Relaxed crystal structures

Al2AsP (P-4m2), relaxed in r2SCAN:
{"group": "P-4m2", "cell": {"a": 3.943, "c": 5.577}, "sites": [["Al", "2g", 0, 0.5, 0.2581], ["As", "1a", 0, 0, 0], ["P", "1c", 0.5, 0.5, 0.5]]}

LiAl3P2S2 (F-43m), relaxed in r2SCAN:
{"group": "F-43m", "cell": {"a": 10.843}, "sites": [["Li", "4a", 0, 0, 0], ["Li", "4c", 0.25, 0.25, 0.25], ["Al", "24f", 0.2519, 0, 0], ["P", "16e", 0.1265, 0.1265, 0.1265], ["S", "16e", 0.6232, 0.6232, 0.6232]]}

ScAl3P4 (P-43m), relaxed in r2SCAN:
{"group": "P-43m", "cell": {"a": 5.597}, "sites": [["Sc", "1a", 0, 0, 0], ["Al", "3c", 0, 0.5, 0.5], ["P", "4e", 0.2607, 0.2607, 0.2607]]}

KAlS2 (P-43m), relaxed in r2SCAN:
{"group": "P-43m", "cell": {"a": 7.975}, "sites": [["K", "1b", 0.5, 0.5, 0.5], ["K", "3c", 0, 0.5, 0.5], ["Al", "4e", 0.1356, 0.1356, 0.1356], ["S", "4e", 0.845, 0.845, 0.845], ["S", "4e", 0.2887, 0.2887, 0.2887]]}

CsAlS2 (P-43m), relaxed in r2SCAN:
{"group": "P-43m", "cell": {"a": 8.428}, "sites": [["Cs", "1b", 0.5, 0.5, 0.5], ["Cs", "3c", 0, 0.5, 0.5], ["Al", "4e", 0.1295, 0.1295, 0.1295], ["S", "4e", 0.8536, 0.8536, 0.8536], ["S", "4e", 0.2748, 0.2748, 0.2748]]}
